Relaxed structures from a DFT study of Bi on Ga's site in Ga2O3 (C2/m)

They can include metastable forms and reference structures, such as a clean host or a free molecule. Learned potentials proposed many of the starting structures, and made any amorphous part.

A periodic cell (BiGa67O102, charge +2), relaxed in HSE06:
170
Lattice="-3.3664 -4.563 -11.2802 -1.3865 -12.168 5.6401 -10.8923 6.084 -5.6401" pbc="T T T"
Ga -13.564 1.517 -15.254
O -13.089 -4.568 -13.485
O -13.112 -1.519 -13.485
O -13.083 1.531 -13.485
Ga -10.194 -3.055 -12.939
Ga -10.192 -0.024 -12.94
O -9.208 -4.576 -12.646
O -9.199 -1.536 -12.649
Ga -13.443 -6.082 -12.328
Ga -13.415 -3.048 -12.332
Ga -13.412 0.008 -12.329
O -11.54 -6.094 -11.636
O -5.41 -4.573 -11.642
O -11.539 -3.043 -11.644
O -11.535 0.002 -11.646
O -13.611 -7.608 -10.914
O -7.455 -6.092 -10.942
O -13.594 -4.568 -10.923
O -7.458 -3.052 -10.923
O -13.586 -1.52 -10.924
Ga -11.72 -10.665 -10.246
Ga -11.73 -7.604 -10.246
Ga -5.565 -6.087 -10.245
Ga -11.716 -4.547 -10.25
Ga -5.573 -3.058 -10.229
Ga -11.705 -1.517 -10.231
Ga -11.718 1.517 -10.227
O -3.66 -6.089 -9.902
O -9.803 -4.54 -9.91
O -9.794 -1.511 -9.912
O -9.795 1.519 -9.923
O -9.799 -7.607 -9.841
Ga -8.831 -9.155 -9.729
Ga -8.832 -6.06 -9.731
Ga -8.802 -3.023 -9.633
Ga -8.809 0.003 -9.611
O -12.044 -12.174 -9.072
O -12.057 -9.137 -9.097
O -5.935 -7.608 -9.075
O -12.062 -6.074 -9.096
O -5.927 -4.579 -9.073
O -12.048 -3.038 -9.074
O -5.919 -1.536 -9.072
O -12.048 0.002 -9.073
O -12.026 3.046 -9.074
O -8.342 -12.213 -7.858
O -8.352 -9.214 -7.904
O -8.356 -5.998 -7.904
O -8.345 -3 -7.854
O -8.339 0.025 -7.844
Ga -5.33 -7.605 -7.356
Ga -5.451 -13.689 -7.3
Ga -5.451 -10.652 -7.303
Ga -11.686 -9.197 -7.326
Ga -11.69 -6.016 -7.325
Ga -5.459 -4.564 -7.302
Ga -11.595 -3.02 -7.299
Ga -5.464 -1.526 -7.297
Ga -11.589 0.01 -7.298
Ga -11.589 3.047 -7.293
O -10.721 -7.605 -7.053
O -4.467 -12.167 -7.006
O -10.594 -10.648 -7.018
O -4.441 -9.145 -7.003
O -4.44 -6.064 -7.004
O -10.603 -4.562 -7.017
O -4.477 -3.047 -7.004
O -10.597 -1.51 -7.009
O -10.596 1.529 -7.012
O -10.594 4.567 -7.022
Ga -8.676 -13.74 -6.693
Ga -8.692 -10.777 -6.673
Bi -8.705 -7.605 -6.688
Ga -8.704 -4.435 -6.671
Ga -2.568 -3.042 -6.684
Ga -8.689 -1.474 -6.685
Ga -8.688 1.531 -6.669
O -6.797 -13.691 -6.001
O -6.814 -10.622 -6.004
O -12.95 -9.129 -5.995
O -6.726 -7.603 -6.035
O -12.956 -6.08 -5.994
O -6.821 -4.59 -6.004
O -6.806 -1.526 -5.998
O -6.8 1.523 -5.993
O -8.847 -12.175 -5.271
O -2.702 -4.559 -5.28
O -8.857 -3.035 -5.268
O -2.718 -1.524 -5.276
O -8.852 0.007 -5.274
O -8.845 3.047 -5.274
O -8.863 -9.142 -5.245
O -8.867 -6.066 -5.245
Ga -6.95 -12.2 -4.58
Ga -13.119 -7.602 -4.589
Ga -6.957 -3.017 -4.587
Ga -6.964 0.007 -4.584
Ga -6.956 3.035 -4.585
Ga -6.886 -9.183 -4.526
Ga -6.891 -6.036 -4.53
O -5.051 -15.219 -4.265
O -5.044 -12.17 -4.267
O -5.007 -9.137 -4.272
O -11.171 -7.599 -4.318
O -5.012 -6.089 -4.274
O -11.189 -4.547 -4.281
O -5.051 -3.053 -4.268
O -11.189 -1.511 -4.267
O -5.054 -0.007 -4.271
O -11.186 1.527 -4.26
Ga -4.064 -13.698 -3.975
Ga -4.027 -10.668 -3.976
Ga -4.017 -7.612 -3.981
Ga -4.035 -4.557 -3.986
Ga -10.207 -3.026 -3.965
Ga -4.068 -1.526 -3.989
Ga -10.197 0.006 -3.975
Ga -10.186 3.042 -3.982
Ga -10.255 -9.129 -3.92
Ga -10.26 -6.065 -3.919
O -7.266 -7.608 -3.469
O -7.301 -10.669 -3.424
O -7.302 -4.547 -3.428
O -7.304 -1.519 -3.432
O -7.301 1.52 -3.427
O -3.595 -13.692 -2.201
O -3.582 -10.66 -2.201
O -9.722 -9.114 -2.19
O -3.586 -7.614 -2.206
O -9.724 -6.079 -2.189
O -3.583 -4.569 -2.215
O -9.735 -3.042 -2.198
O -3.585 -1.533 -2.222
O -3.581 1.496 -2.217
Ga -6.839 -7.606 -1.662
Ga -6.841 -1.525 -1.663
Ga -6.843 -10.654 -1.639
Ga -6.84 -4.557 -1.65
O -5.859 -12.176 -1.37
O -5.85 -9.129 -1.395
O -5.849 -6.082 -1.39
O -11.988 -4.563 -1.374
O -5.848 -3.043 -1.344
Ga -3.933 -9.133 -1.05
Ga -3.925 -6.094 -1.065
Ga -3.92 -3.049 -1.076
Ga -3.924 -0.016 -1.068
Ga -3.956 -12.173 -1.041
Ga -10.077 -7.599 -1.02
Ga -10.082 -4.554 -1.03
O -2.043 -9.128 -0.363
O -8.18 -7.603 -0.367
O -2.042 -6.081 -0.363
O -8.178 -4.559 -0.353
O -2.042 -3.044 -0.361
O -4.091 -4.566 0.336
O -4.105 -10.648 0.36
O -4.096 -7.605 0.352
O -10.241 -6.088 0.365
Ga -2.209 -7.601 1.047
Ga -2.199 -4.57 1.034
Ga -2.224 -10.634 1.053
O -6.431 -9.14 1.362
O -6.436 -6.111 1.362
Ga -5.436 -7.63 1.643
Ga -5.447 -10.66 1.653
O -2.522 -12.166 2.204
O -2.549 -9.119 2.207
O -2.559 -6.076 2.207
Ga -2.086 -12.166 3.986

A periodic cell (BiGa67O102), relaxed in HSE06:
170
Lattice="-3.3664 -4.563 -11.2802 -1.3865 -12.168 5.6401 -10.8923 6.084 -5.6401" pbc="T T T"
Ga -13.556 1.518 -15.255
O -13.086 -4.574 -13.495
O -13.113 -1.52 -13.487
O -13.08 1.533 -13.483
Ga -10.209 -3.061 -12.944
Ga -10.207 -0.023 -12.943
O -9.208 -4.576 -12.666
O -9.225 -1.544 -12.647
Ga -13.437 -6.092 -12.335
Ga -13.433 -3.051 -12.339
Ga -13.428 0.008 -12.327
O -11.538 -6.102 -11.653
O -11.561 -3.04 -11.659
O -5.402 -4.565 -11.646
O -11.554 -0.008 -11.646
O -13.597 -7.611 -10.928
O -7.448 -6.082 -10.948
O -13.607 -4.563 -10.936
O -7.464 -3.056 -10.91
O -13.611 -1.52 -10.925
Ga -11.733 -10.679 -10.259
Ga -11.732 -4.538 -10.265
Ga -11.708 -7.607 -10.238
Ga -5.564 -6.084 -10.223
Ga -5.55 -3.041 -10.24
Ga -11.725 -1.51 -10.238
Ga -11.732 1.525 -10.222
O -9.831 -4.517 -9.974
O -3.649 -6.088 -9.909
O -9.814 -1.507 -9.917
O -9.821 1.515 -9.909
O -9.767 -7.607 -9.787
Ga -8.817 -9.2 -9.706
Ga -8.818 -6.014 -9.71
Ga -8.819 -3.021 -9.623
Ga -8.819 0.006 -9.623
O -12.069 -12.188 -9.075
O -12.097 -9.16 -9.133
O -12.099 -6.053 -9.135
O -5.858 -4.551 -9.09
O -12.069 -3.027 -9.083
O -5.899 -1.526 -9.077
O -12.072 0.006 -9.076
O -12.043 3.056 -9.065
O -5.917 -7.604 -9.046
O -8.221 -9.451 -7.999
O -8.223 -5.762 -8.004
O -8.368 -2.957 -7.851
O -8.352 0.031 -7.851
O -8.37 -12.255 -7.843
Ga -5.448 -13.693 -7.298
Ga -5.456 -10.662 -7.304
Ga -11.752 -9.197 -7.344
Ga -5.363 -7.605 -7.287
Ga -11.753 -6.016 -7.345
Ga -5.461 -4.554 -7.306
Ga -11.602 -3.023 -7.308
Ga -5.461 -1.516 -7.302
Ga -11.604 0.012 -7.305
Ga -11.593 3.048 -7.29
O -10.941 -7.606 -7.078
O -4.455 -12.178 -7.016
O -10.633 -10.644 -7.033
O -4.44 -9.155 -7.021
O -4.437 -6.054 -7.02
O -10.636 -4.568 -7.039
O -4.468 -3.033 -7.011
O -10.615 -1.504 -7.017
O -10.609 1.526 -7.011
O -10.6 4.564 -7.015
Bi -8.735 -7.607 -6.843
Ga -8.694 -13.741 -6.67
Ga -8.692 -10.761 -6.675
Ga -8.697 -4.452 -6.683
Ga -2.577 -3.041 -6.667
Ga -8.701 -1.469 -6.684
Ga -8.695 1.534 -6.682
O -6.788 -13.709 -5.997
O -6.774 -10.695 -5.99
O -12.991 -9.16 -5.969
O -12.99 -6.043 -5.969
O -6.779 -4.522 -5.997
O -6.798 -1.501 -6.004
O -6.799 1.522 -5.998
O -6.625 -7.609 -5.912
O -8.854 -12.211 -5.273
O -2.725 -4.568 -5.274
O -8.856 -3.002 -5.284
O -2.715 -1.516 -5.269
O -8.857 0.012 -5.28
O -8.852 3.037 -5.278
O -8.821 -9.305 -5.199
O -8.823 -5.907 -5.201
Ga -6.933 -12.181 -4.589
Ga -6.927 -9.155 -4.557
Ga -13.088 -7.601 -4.59
Ga -6.934 -6.062 -4.56
Ga -6.947 -3.031 -4.604
Ga -6.96 0.001 -4.596
Ga -6.968 3.03 -4.592
O -5.022 -15.209 -4.268
O -5.018 -12.184 -4.258
O -11.145 -7.601 -4.304
O -11.203 -4.548 -4.27
O -5.038 -3.032 -4.261
O -11.181 -1.522 -4.28
O -5.05 -0.001 -4.264
O -11.182 1.525 -4.269
O -5.02 -9.146 -4.239
O -5.032 -6.078 -4.241
Ga -4.028 -13.698 -3.968
Ga -4.032 -10.664 -3.97
Ga -10.204 -9.149 -3.965
Ga -4.052 -7.609 -3.981
Ga -10.203 -6.053 -3.963
Ga -4.056 -4.555 -3.976
Ga -10.199 -3.039 -3.984
Ga -4.054 -1.514 -3.978
Ga -10.204 -0.001 -3.981
Ga -10.188 3.04 -3.982
O -7.256 -10.676 -3.414
O -7.311 -7.608 -3.43
O -7.259 -4.533 -3.422
O -7.296 -1.522 -3.443
O -7.309 1.511 -3.435
O -3.575 -13.69 -2.188
O -3.581 -10.657 -2.19
O -9.745 -9.122 -2.197
O -3.593 -7.609 -2.204
O -9.736 -6.077 -2.197
O -3.581 -4.557 -2.21
O -9.73 -3.046 -2.214
O -3.579 -1.529 -2.213
O -3.591 1.495 -2.205
Ga -6.84 -7.6 -1.657
Ga -6.824 -4.555 -1.653
Ga -6.837 -1.528 -1.674
Ga -6.831 -10.647 -1.639
O -5.852 -12.172 -1.354
O -5.849 -9.12 -1.366
O -5.842 -6.082 -1.38
O -11.983 -4.564 -1.374
O -5.842 -3.036 -1.324
Ga -3.924 -6.087 -1.06
Ga -3.916 -3.044 -1.059
Ga -3.921 -0.016 -1.055
Ga -3.96 -12.168 -1.022
Ga -3.937 -9.124 -1.041
Ga -10.08 -7.602 -1.05
Ga -10.071 -4.556 -1.044
O -2.05 -9.115 -0.364
O -8.194 -7.614 -0.373
O -2.047 -6.08 -0.368
O -8.17 -4.553 -0.366
O -2.037 -3.039 -0.346
O -4.086 -4.563 0.332
O -4.119 -10.628 0.375
O -4.101 -7.599 0.37
O -10.246 -6.098 0.351
Ga -2.203 -7.609 1.039
Ga -2.226 -10.638 1.06
Ga -2.205 -4.565 1.058
O -6.465 -6.132 1.313
O -6.448 -9.137 1.371
Ga -5.456 -10.648 1.668
Ga -5.448 -7.626 1.663
O -2.533 -12.173 2.212
O -2.551 -9.122 2.21
O -2.498 -6.096 2.193
Ga -2.08 -12.167 3.985

A periodic cell (BiGa67O102, charge +2), relaxed in DD-r2SCAN (26.5% exact exchange):
170
Lattice="-3.3153 -4.5262 -11.2031 -1.3831 -12.0698 5.6015 -10.7797 6.0349 -5.6015" pbc="T T T"
Ga -13.405 1.508 -15.149
O -12.935 -4.53 -13.393
O -12.958 -1.504 -13.392
O -12.928 1.522 -13.392
Ga -10.081 -3.028 -12.85
Ga -10.08 -0.021 -12.852
O -9.099 -4.537 -12.562
O -9.09 -1.521 -12.565
Ga -13.294 -6.031 -12.242
Ga -13.266 -3.021 -12.246
Ga -13.263 0.011 -12.243
O -11.409 -6.043 -11.552
O -5.337 -4.534 -11.557
O -11.409 -3.016 -11.56
O -11.404 0.005 -11.561
O -7.369 -6.041 -10.87
O -13.45 -4.529 -10.852
O -7.372 -3.027 -10.852
O -13.443 -1.505 -10.853
O -13.467 -7.544 -10.843
Ga -11.595 -10.577 -10.176
Ga -11.604 -7.541 -10.176
Ga -5.499 -6.036 -10.173
Ga -11.591 -4.508 -10.18
Ga -5.506 -3.032 -10.159
Ga -11.58 -1.502 -10.162
Ga -11.592 1.507 -10.156
O -9.689 1.508 -9.852
O -9.693 -7.544 -9.769
O -3.612 -6.037 -9.83
O -9.698 -4.5 -9.84
O -9.688 -1.497 -9.841
Ga -8.73 -9.081 -9.662
Ga -8.73 -6.008 -9.664
Ga -8.698 -2.996 -9.567
Ga -8.705 0.004 -9.544
O -11.925 -12.073 -9.009
O -11.938 -9.061 -9.035
O -5.876 -7.545 -9.008
O -11.942 -6.023 -9.035
O -5.866 -4.54 -9.009
O -11.929 -3.012 -9.011
O -5.858 -1.522 -9.01
O -11.928 0.004 -9.01
O -11.906 3.023 -9.01
O -8.257 -9.139 -7.851
O -8.261 -5.946 -7.851
O -8.244 -12.112 -7.805
O -8.247 -2.973 -7.8
O -8.24 0.026 -7.79
Ga -5.393 -10.565 -7.252
Ga -11.574 -9.121 -7.277
Ga -5.271 -7.542 -7.302
Ga -11.578 -5.965 -7.276
Ga -5.401 -4.524 -7.251
Ga -5.393 -13.577 -7.25
Ga -11.48 -2.995 -7.249
Ga -5.407 -1.511 -7.248
Ga -11.473 0.012 -7.248
Ga -11.473 3.024 -7.242
O -4.412 -12.068 -6.96
O -10.483 -10.558 -6.972
O -4.386 -9.071 -6.957
O -10.611 -7.542 -7.008
O -4.384 -6.011 -6.958
O -10.492 -4.525 -6.971
O -4.422 -3.019 -6.959
O -10.485 -1.496 -6.963
O -10.483 1.518 -6.966
O -10.481 4.531 -6.976
Ga -8.582 -13.627 -6.647
Ga -8.6 -10.688 -6.628
Bi -8.614 -7.542 -6.649
Ga -8.611 -4.398 -6.626
Ga -2.532 -3.014 -6.636
Ga -8.596 -1.46 -6.638
Ga -8.594 1.521 -6.623
O -6.721 -13.579 -5.956
O -6.739 -10.535 -5.961
O -6.653 -7.54 -5.992
O -6.746 -4.551 -5.961
O -6.731 -1.511 -5.953
O -12.817 -9.053 -5.947
O -12.823 -6.029 -5.947
O -6.725 1.512 -5.948
O -8.758 -12.076 -5.238
O -8.773 -9.066 -5.215
O -8.778 -6.016 -5.215
O -2.671 -4.521 -5.247
O -8.769 -3.008 -5.236
O -2.688 -1.51 -5.242
O -8.764 0.009 -5.24
O -8.757 3.024 -5.241
Ga -12.988 -7.539 -4.557
Ga -6.888 -2.991 -4.556
Ga -6.894 0.009 -4.553
Ga -6.886 3.013 -4.555
Ga -6.88 -12.1 -4.549
Ga -6.819 -9.107 -4.496
Ga -6.824 -5.986 -4.5
O -11.059 -7.536 -4.286
O -4.999 -15.093 -4.231
O -4.993 -12.07 -4.235
O -4.957 -9.061 -4.24
O -4.962 -6.038 -4.242
O -11.079 -4.507 -4.248
O -5 -3.028 -4.236
O -11.08 -1.496 -4.234
O -5.003 -0.006 -4.239
O -11.078 1.518 -4.226
Ga -3.969 -7.549 -3.953
Ga -3.987 -4.52 -3.958
Ga -4.02 -1.512 -3.96
Ga -10.079 3.02 -3.954
Ga -4.015 -13.585 -3.947
Ga -3.979 -10.579 -3.947
Ga -10.145 -9.054 -3.895
Ga -10.15 -6.013 -3.893
Ga -10.1 -2.998 -3.937
Ga -10.091 0.009 -3.946
O -7.236 -10.581 -3.4
O -7.202 -7.545 -3.445
O -7.238 -4.508 -3.405
O -7.239 -1.505 -3.408
O -7.236 1.511 -3.403
O -3.549 -13.579 -2.186
O -3.536 -10.573 -2.185
O -9.618 -9.038 -2.176
O -3.541 -7.551 -2.191
O -9.619 -6.029 -2.174
O -3.539 -4.53 -2.2
O -9.632 -3.016 -2.183
O -3.541 -1.519 -2.206
O -3.537 1.486 -2.202
Ga -6.778 -7.543 -1.652
Ga -6.78 -1.51 -1.653
Ga -6.782 -10.566 -1.629
Ga -6.779 -4.518 -1.64
O -5.801 -12.076 -1.364
O -5.792 -9.053 -1.389
O -5.792 -6.031 -1.384
O -11.871 -4.524 -1.367
O -5.791 -3.016 -1.337
Ga -3.886 -6.044 -1.057
Ga -3.881 -3.023 -1.067
Ga -3.884 -0.014 -1.06
Ga -3.918 -12.073 -1.031
Ga -3.894 -9.057 -1.042
Ga -9.979 -7.536 -1.014
Ga -9.983 -4.516 -1.023
O -2.023 -9.052 -0.356
O -8.101 -7.541 -0.361
O -2.021 -6.03 -0.356
O -2.021 -3.017 -0.353
O -8.098 -4.52 -0.347
O -4.063 -7.542 0.347
O -4.057 -4.527 0.331
O -4.071 -10.56 0.354
O -10.148 -6.037 0.359
Ga -2.207 -10.546 1.046
Ga -2.194 -7.537 1.04
Ga -2.184 -4.531 1.028
O -6.377 -9.065 1.356
O -6.382 -6.062 1.355
Ga -5.396 -10.573 1.643
Ga -5.385 -7.568 1.633
O -2.512 -12.066 2.191
O -2.538 -9.043 2.193
O -2.549 -6.025 2.193
Ga -2.079 -12.066 3.96

A periodic cell (BiGa67O102, charge +1, net moment 1 μB), relaxed in DD-r2SCAN (26.5% exact exchange):
170
Lattice="-3.3153 -4.5262 -11.2031 -1.3831 -12.0698 5.6015 -10.7797 6.0349 -5.6015" pbc="T T T"
Ga -13.4 1.507 -15.149
O -12.932 -4.534 -13.397
O -12.958 -1.505 -13.393
O -12.925 1.524 -13.391
Ga -10.088 -3.032 -12.852
Ga -10.087 -0.023 -12.853
O -9.098 -4.538 -12.572
O -9.102 -1.527 -12.563
Ga -13.29 -6.037 -12.245
Ga -13.274 -3.023 -12.25
Ga -13.27 0.011 -12.242
O -11.406 -6.048 -11.559
O -5.333 -4.53 -11.559
O -11.419 -3.014 -11.567
O -11.414 -0.001 -11.561
O -7.365 -6.037 -10.874
O -13.457 -4.527 -10.858
O -13.456 -1.506 -10.853
O -13.46 -7.546 -10.849
O -7.375 -3.029 -10.845
Ga -11.603 -10.586 -10.183
Ga -11.593 -7.543 -10.171
Ga -5.497 -6.035 -10.162
Ga -11.6 -4.504 -10.187
Ga -5.494 -3.023 -10.164
Ga -11.59 -1.499 -10.164
Ga -11.599 1.511 -10.152
O -9.712 -4.487 -9.874
O -3.606 -6.037 -9.832
O -9.698 -1.495 -9.843
O -9.701 1.506 -9.844
Ga -8.725 -9.106 -9.658
O -9.675 -7.544 -9.734
Ga -8.725 -5.983 -9.661
Ga -8.707 -2.994 -9.561
Ga -8.711 0.006 -9.549
O -11.957 -9.074 -9.053
O -11.96 -6.013 -9.053
O -11.937 -12.081 -9.011
O -5.865 -7.543 -8.993
O -5.833 -4.526 -9.017
O -11.94 -3.007 -9.015
O -5.848 -1.517 -9.012
O -11.94 0.005 -9.011
O -11.916 3.027 -9.004
O -8.181 -9.275 -7.906
O -8.184 -5.812 -7.908
O -8.259 -12.132 -7.796
O -8.259 -2.955 -7.798
O -8.246 0.028 -7.793
Ga -5.394 -10.571 -7.252
Ga -11.608 -9.124 -7.285
Ga -5.284 -7.542 -7.266
Ga -11.61 -5.964 -7.284
Ga -5.4 -4.519 -7.253
Ga -11.483 -2.996 -7.253
Ga -5.405 -1.506 -7.25
Ga -11.48 0.012 -7.25
Ga -5.391 -13.58 -7.248
Ga -11.474 3.023 -7.24
O -4.404 -12.074 -6.965
O -10.502 -10.557 -6.98
O -4.383 -9.078 -6.967
O -10.731 -7.543 -7.014
O -4.381 -6.006 -6.967
O -10.508 -4.528 -6.982
O -4.417 -3.011 -6.962
O -10.493 -1.494 -6.967
O -10.489 1.516 -6.964
O -10.484 4.529 -6.971
Bi -8.622 -7.544 -6.743
Ga -8.59 -13.627 -6.635
Ga -8.602 -10.681 -6.621
Ga -8.61 -4.406 -6.624
Ga -2.536 -3.014 -6.627
Ga -8.601 -1.459 -6.637
Ga -8.597 1.522 -6.63
O -6.717 -13.588 -5.954
O -6.716 -10.577 -5.951
O -6.722 -4.513 -5.955
O -6.727 -1.5 -5.956
O -6.724 1.511 -5.951
O -12.838 -9.069 -5.934
O -6.595 -7.544 -5.926
O -12.84 -6.011 -5.933
O -8.762 -12.095 -5.238
O -8.749 -9.152 -5.194
O -8.752 -5.933 -5.195
O -2.683 -4.526 -5.243
O -8.769 -2.992 -5.242
O -2.686 -1.506 -5.238
O -8.766 0.01 -5.243
O -8.76 3.018 -5.244
Ga -6.87 -12.09 -4.554
Ga -12.972 -7.539 -4.556
Ga -6.88 -3 -4.565
Ga -6.892 0.005 -4.559
Ga -6.892 3.009 -4.558
Ga -6.842 -9.092 -4.515
Ga -6.848 -6.001 -4.518
O -11.047 -7.537 -4.274
O -4.984 -15.089 -4.232
O -4.979 -12.078 -4.229
O -4.965 -9.066 -4.224
O -4.974 -6.034 -4.226
O -11.086 -4.509 -4.241
O -4.992 -3.017 -4.231
O -11.076 -1.501 -4.239
O -5 -0.004 -4.235
O -11.075 1.516 -4.23
Ga -3.988 -7.548 -3.952
Ga -3.998 -4.521 -3.954
Ga -4.012 -1.507 -3.955
Ga -10.08 3.019 -3.954
Ga -3.996 -13.586 -3.942
Ga -3.982 -10.577 -3.945
Ga -10.115 -9.064 -3.92
Ga -10.117 -6.008 -3.918
Ga -10.097 -3.005 -3.944
Ga -10.093 0.005 -3.949
O -7.214 -10.584 -3.396
O -7.226 -7.545 -3.424
O -7.216 -4.503 -3.402
O -7.233 -1.508 -3.414
O -7.239 1.505 -3.406
O -3.536 -13.578 -2.178
O -3.536 -10.571 -2.18
O -9.63 -9.044 -2.18
O -3.545 -7.549 -2.19
O -9.626 -6.027 -2.179
O -3.538 -4.526 -2.198
O -9.628 -3.018 -2.189
O -3.537 -1.517 -2.201
O -3.542 1.486 -2.196
Ga -6.777 -1.513 -1.658
Ga -6.776 -10.562 -1.629
Ga -6.778 -7.54 -1.649
Ga -6.771 -4.518 -1.643
O -5.797 -12.074 -1.356
O -5.791 -9.049 -1.373
O -5.787 -6.031 -1.378
O -11.868 -4.525 -1.366
O -5.787 -3.014 -1.325
Ga -3.885 -6.041 -1.055
Ga -3.877 -3.021 -1.06
Ga -3.882 -0.014 -1.054
Ga -3.92 -12.071 -1.021
Ga -3.896 -9.054 -1.037
Ga -9.98 -7.539 -1.03
Ga -9.978 -4.518 -1.029
O -2.026 -9.047 -0.356
O -8.108 -7.547 -0.364
O -2.023 -6.03 -0.358
O -8.092 -4.517 -0.352
O -2.018 -3.016 -0.345
O -4.053 -4.527 0.328
O -4.078 -10.55 0.362
O -4.064 -7.54 0.356
O -10.151 -6.042 0.352
Ga -2.19 -7.542 1.037
Ga -2.186 -4.529 1.041
Ga -2.208 -10.549 1.05
O -6.397 -6.075 1.328
O -6.386 -9.065 1.361
Ga -5.39 -7.568 1.643
Ga -5.4 -10.568 1.651
O -2.518 -12.07 2.196
O -2.539 -9.045 2.195
O -2.52 -6.036 2.187
Ga -2.075 -12.067 3.959

A periodic cell (BiGa67O102), relaxed in DD-r2SCAN (26.5% exact exchange):
170
Lattice="-3.3153 -4.5262 -11.2031 -1.3831 -12.0698 5.6015 -10.7797 6.0349 -5.6015" pbc="T T T"
Ga -13.396 1.506 -15.149
O -12.932 -4.537 -13.401
O -12.958 -1.507 -13.394
O -12.925 1.523 -13.39
Ga -10.095 -3.036 -12.854
Ga -10.092 -0.023 -12.854
O -9.097 -4.538 -12.581
O -9.113 -1.532 -12.561
Ga -13.284 -3.025 -12.253
Ga -13.288 -6.042 -12.248
Ga -13.279 0.009 -12.241
O -11.405 -6.052 -11.567
O -5.327 -4.528 -11.562
O -11.43 -3.013 -11.574
O -11.423 -0.007 -11.563
O -13.452 -7.548 -10.855
O -7.36 -6.033 -10.876
O -13.462 -4.525 -10.864
O -13.467 -1.507 -10.853
O -7.376 -3.033 -10.838
Ga -11.607 -10.592 -10.189
Ga -11.58 -7.545 -10.165
Ga -5.495 -6.034 -10.152
Ga -11.606 -4.5 -10.194
Ga -5.48 -3.016 -10.17
Ga -11.598 -1.497 -10.168
Ga -11.606 1.512 -10.151
O -9.724 -4.478 -9.903
O -3.6 -6.038 -9.837
O -9.706 -1.494 -9.845
O -9.713 1.503 -9.838
O -9.657 -7.544 -9.71
Ga -8.713 -9.128 -9.641
Ga -8.714 -5.961 -9.645
Ga -8.713 -2.996 -9.554
Ga -8.714 0.006 -9.555
O -11.975 -9.086 -9.069
O -11.977 -6.003 -9.071
O -11.948 -12.088 -9.012
O -5.856 -7.542 -8.982
O -5.791 -4.512 -9.028
O -11.948 -3.002 -9.019
O -5.836 -1.513 -9.014
O -11.951 0.006 -9.013
O -11.923 3.031 -9.001
O -8.118 -5.699 -7.954
O -8.117 -9.39 -7.95
O -8.269 -12.16 -7.788
O -8.266 -2.928 -7.796
O -8.252 0.032 -7.796
Ga -5.398 -10.575 -7.254
Ga -11.639 -9.126 -7.293
Ga -11.64 -5.963 -7.293
Ga -5.404 -4.517 -7.257
Ga -11.484 -2.997 -7.257
Ga -5.404 -1.503 -7.251
Ga -11.486 0.013 -7.255
Ga -5.389 -13.582 -7.248
Ga -5.304 -7.543 -7.236
Ga -11.476 3.024 -7.239
O -4.399 -12.079 -6.969
O -10.518 -10.557 -6.987
O -4.385 -9.081 -6.975
O -10.839 -7.544 -7.023
O -4.382 -6.004 -6.974
O -10.521 -4.531 -6.993
O -4.414 -3.007 -6.964
O -10.501 -1.491 -6.971
O -10.494 1.515 -6.965
O -10.485 4.527 -6.969
Bi -8.643 -7.545 -6.817
Ga -8.598 -13.631 -6.622
Ga -8.597 -10.676 -6.628
Ga -8.602 -4.413 -6.635
Ga -2.543 -3.016 -6.619
Ga -8.606 -1.455 -6.635
Ga -8.599 1.524 -6.635
O -6.711 -13.599 -5.951
O -6.722 -1.487 -5.957
O -6.722 1.511 -5.953
O -6.697 -10.61 -5.944
O -12.858 -9.087 -5.921
O -6.552 -7.547 -5.869
O -12.857 -5.993 -5.921
O -6.702 -4.483 -5.95
O -8.764 -12.113 -5.239
O -8.732 -9.226 -5.173
O -8.734 -5.862 -5.175
O -2.695 -4.532 -5.24
O -8.766 -2.977 -5.249
O -2.685 -1.503 -5.235
O -8.767 0.013 -5.245
O -8.762 3.014 -5.246
Ga -6.862 -12.083 -4.557
Ga -12.959 -7.54 -4.559
Ga -6.876 -3.005 -4.571
Ga -6.889 0.002 -4.563
Ga -6.896 3.007 -4.561
Ga -6.857 -9.08 -4.529
Ga -6.865 -6.013 -4.532
O -11.037 -7.539 -4.268
O -4.967 -15.084 -4.236
O -4.966 -12.085 -4.224
O -4.969 -9.072 -4.206
O -4.981 -6.029 -4.207
O -11.092 -4.51 -4.236
O -4.986 -3.006 -4.226
O -11.069 -1.51 -4.248
O -4.998 0 -4.231
O -11.071 1.515 -4.236
Ga -4.004 -7.547 -3.952
Ga -10.09 -3.014 -3.954
Ga -10.096 0 -3.952
Ga -10.079 3.017 -3.954
Ga -3.977 -13.586 -3.938
Ga -3.983 -10.577 -3.941
Ga -10.095 -9.074 -3.939
Ga -10.095 -6.005 -3.937
Ga -4.008 -4.518 -3.948
Ga -4.005 -1.501 -3.949
O -7.191 -10.588 -3.39
O -7.246 -7.546 -3.407
O -7.194 -4.496 -3.397
O -7.23 -1.509 -3.417
O -7.242 1.501 -3.41
O -3.529 -13.578 -2.171
O -3.535 -10.571 -2.174
O -9.64 -9.048 -2.184
O -3.547 -7.548 -2.189
O -9.631 -6.026 -2.183
O -3.536 -4.52 -2.194
O -9.626 -3.021 -2.197
O -3.534 -1.517 -2.196
O -3.546 1.483 -2.189
Ga -6.774 -1.516 -1.662
Ga -6.77 -10.56 -1.628
Ga -6.778 -7.539 -1.647
Ga -6.762 -4.518 -1.642
O -5.79 -9.046 -1.359
O -5.782 -6.033 -1.373
O -11.865 -4.526 -1.367
O -5.794 -12.073 -1.347
O -5.783 -3.011 -1.315
Ga -3.883 -6.039 -1.052
Ga -3.922 -12.069 -1.012
Ga -3.897 -9.05 -1.033
Ga -9.981 -7.54 -1.044
Ga -9.973 -4.519 -1.035
Ga -3.876 -3.019 -1.05
Ga -3.88 -0.015 -1.046
O -2.027 -9.042 -0.357
O -8.114 -7.553 -0.367
O -2.024 -6.031 -0.362
O -8.088 -4.515 -0.358
O -2.015 -3.015 -0.338
O -10.152 -6.048 0.344
O -4.05 -4.526 0.327
O -4.084 -10.54 0.37
O -4.065 -7.537 0.364
Ga -2.184 -7.548 1.032
Ga -2.209 -10.552 1.054
Ga -2.187 -4.528 1.051
O -6.409 -6.085 1.306
O -6.392 -9.062 1.365
Ga -5.404 -10.561 1.659
Ga -5.393 -7.564 1.653
O -2.522 -12.074 2.199
O -2.538 -9.047 2.196
O -2.481 -6.048 2.177
Ga -2.071 -12.068 3.958
